Relaxed surfaces of MnB (Cmcm)

Miller indices refer to the conventional cell with roughly a = 2.9 Å, b = 7.5 Å, c = 2.9 Å. A slab's termination, or an adsorbate's site, needn't be the most stable one. Unless it was free, the lattice is the bulk crystal's, which may come from another functional.

A (101) slab (18 B and 18 Mn atoms, net moment 34.9 μB), relaxed in RPBE:
36
Lattice="4.2187 0 0 0 7.648 0 0 0 22.7173" pbc="T T F"
B 0.527 0.564 7.204
Mn 2.662 1.112 7.195
Mn 0.553 2.712 7.195
B 2.636 3.26 7.204
B 3.707 4.382 8.067
B 1.597 7.09 8.067
Mn 1.616 4.892 8.229
Mn 3.725 6.58 8.229
B 2.621 0.505 9.251
Mn 0.517 1.096 9.285
Mn 2.626 2.728 9.285
B 0.512 3.319 9.251
B 1.576 4.352 10.308
Mn 3.691 4.919 10.287
Mn 1.582 6.553 10.287
B 3.685 7.12 10.308
B 0.514 0.516 11.359
Mn 2.623 1.084 11.359
Mn 0.514 2.74 11.359
B 2.623 3.308 11.359
B 3.671 4.352 12.409
Mn 1.556 4.919 12.43
Mn 3.665 6.553 12.43
B 1.562 7.12 12.409
Mn 0.511 1.096 13.432
Mn 2.621 2.728 13.432
B 2.626 0.505 13.466
B 0.517 3.319 13.466
Mn 3.631 4.892 14.488
Mn 1.522 6.58 14.488
B 1.54 4.382 14.651
B 3.65 7.09 14.651
B 0.501 0.564 15.514
Mn 2.585 1.112 15.522
Mn 0.476 2.712 15.522
B 2.611 3.26 15.514

A (101) slab with O added as an adsorbate (36 B, 36 Mn and 1 O atoms, net moment 70.5 μB), relaxed in RPBE with the first 40 atoms held:
73
Lattice="-8.4374 0 0 -4.2187 -7.648 0 0 0 22.7173" pbc="T T F"
Mn -9.994 -6.536 5.945
Mn -5.775 -6.536 5.945
Mn -7.885 -4.936 5.945
Mn -3.666 -4.936 5.945
B -12.129 -7.084 5.954
B -7.91 -7.084 5.954
B -10.02 -4.388 5.954
B -5.801 -4.388 5.954
B -8.949 -3.266 6.817
B -4.731 -3.266 6.817
B -6.84 -0.558 6.817
B -2.621 -0.558 6.817
Mn -6.821 -2.756 6.979
Mn -2.603 -2.756 6.979
Mn -8.931 -1.068 6.979
Mn -4.712 -1.068 6.979
B -10.035 -7.143 8.001
B -5.816 -7.143 8.001
Mn -7.92 -6.552 8.035
Mn -3.702 -6.552 8.035
Mn -10.03 -4.92 8.035
Mn -5.811 -4.92 8.035
B -7.926 -4.329 8.001
B -3.707 -4.329 8.001
Mn -8.965 -2.729 9.037
Mn -4.746 -2.729 9.037
Mn -6.855 -1.095 9.037
Mn -2.637 -1.095 9.037
B -6.862 -3.296 9.058
B -2.643 -3.296 9.058
B -4.752 -0.528 9.058
B -0.534 -0.528 9.058
B -12.142 -7.132 10.109
B -7.923 -7.132 10.109
Mn -10.033 -6.564 10.109
Mn -5.814 -6.564 10.109
Mn -7.923 -4.908 10.109
Mn -3.705 -4.908 10.109
B -10.033 -4.34 10.109
B -5.814 -4.34 10.109
B -8.984 -3.295 11.152
B -4.765 -3.3 11.161
Mn -6.88 -2.724 11.171
Mn -2.666 -2.731 11.184
Mn -8.988 -1.095 11.171
Mn -4.77 -1.096 11.179
B -6.871 -0.525 11.162
B -2.656 -0.529 11.155
B -10.026 -7.14 12.217
B -5.805 -7.141 12.211
Mn -7.911 -6.553 12.18
Mn -3.702 -6.559 12.219
Mn -10.028 -4.919 12.178
Mn -5.817 -4.922 12.177
B -7.92 -4.325 12.204
B -3.699 -4.337 12.23
Mn -9.025 -2.759 13.221
Mn -4.799 -2.76 13.242
Mn -2.695 -1.068 13.238
Mn -6.903 -1.072 13.255
B -0.586 -0.589 13.32
B -2.681 -3.26 13.404
B -6.909 -3.247 13.378
B -4.777 -0.557 13.397
B -5.856 -4.34 14.234
B -7.921 -7.068 14.263
Mn -10.011 -6.517 14.272
Mn -5.852 -6.52 14.296
Mn -7.953 -4.919 14.265
Mn -3.75 -4.907 14.35
B -10.033 -4.358 14.259
B -12.126 -7.287 14.394
O -4.176 -6.54 15.459

A (101) slab with O added as an adsorbate (36 B, 36 Mn and 1 O atoms, net moment 70.3 μB), relaxed in RPBE with the first 40 atoms held:
73
Lattice="-8.4374 0 0 -4.2187 -7.648 0 0 0 22.7173" pbc="T T F"
Mn -9.994 -6.536 5.945
Mn -5.775 -6.536 5.945
Mn -7.885 -4.936 5.945
Mn -3.666 -4.936 5.945
B -12.129 -7.084 5.954
B -7.91 -7.084 5.954
B -10.02 -4.388 5.954
B -5.801 -4.388 5.954
B -8.949 -3.266 6.817
B -4.731 -3.266 6.817
B -6.84 -0.558 6.817
B -2.621 -0.558 6.817
Mn -6.821 -2.756 6.979
Mn -2.603 -2.756 6.979
Mn -8.931 -1.068 6.979
Mn -4.712 -1.068 6.979
B -10.035 -7.143 8.001
B -5.816 -7.143 8.001
Mn -7.92 -6.552 8.035
Mn -3.702 -6.552 8.035
Mn -10.03 -4.92 8.035
Mn -5.811 -4.92 8.035
B -7.926 -4.329 8.001
B -3.707 -4.329 8.001
Mn -8.965 -2.729 9.037
Mn -4.746 -2.729 9.037
Mn -6.855 -1.095 9.037
Mn -2.637 -1.095 9.037
B -6.862 -3.296 9.058
B -2.643 -3.296 9.058
B -4.752 -0.528 9.058
B -0.534 -0.528 9.058
B -12.142 -7.132 10.109
B -7.923 -7.132 10.109
Mn -10.033 -6.564 10.109
Mn -5.814 -6.564 10.109
Mn -7.923 -4.908 10.109
Mn -3.705 -4.908 10.109
B -10.033 -4.34 10.109
B -5.814 -4.34 10.109
B -8.987 -3.292 11.178
B -4.769 -3.294 11.15
Mn -6.884 -2.729 11.179
Mn -2.663 -2.724 11.174
Mn -8.988 -1.096 11.183
Mn -4.774 -1.092 11.17
B -6.875 -0.527 11.157
B -2.657 -0.526 11.157
B -10.03 -7.141 12.22
B -5.81 -7.148 12.215
Mn -7.926 -6.551 12.186
Mn -3.704 -6.554 12.183
Mn -10.034 -4.913 12.208
Mn -5.818 -4.921 12.179
B -7.931 -4.335 12.223
B -3.702 -4.333 12.202
Mn -4.806 -2.755 13.22
Mn -6.911 -1.073 13.233
Mn -2.699 -1.073 13.228
B -2.732 -3.272 13.349
Mn -9.016 -2.746 13.325
B -6.85 -3.275 13.352
B -4.785 -0.568 13.388
B -0.572 -0.555 13.399
Mn -3.775 -4.946 14.233
B -12.171 -7.083 14.264
B -7.935 -7.086 14.25
Mn -10.079 -6.58 14.311
Mn -5.86 -6.541 14.276
Mn -7.925 -4.94 14.26
B -5.82 -4.398 14.259
B -10.183 -4.353 14.457
O -9.149 -3.722 15.157
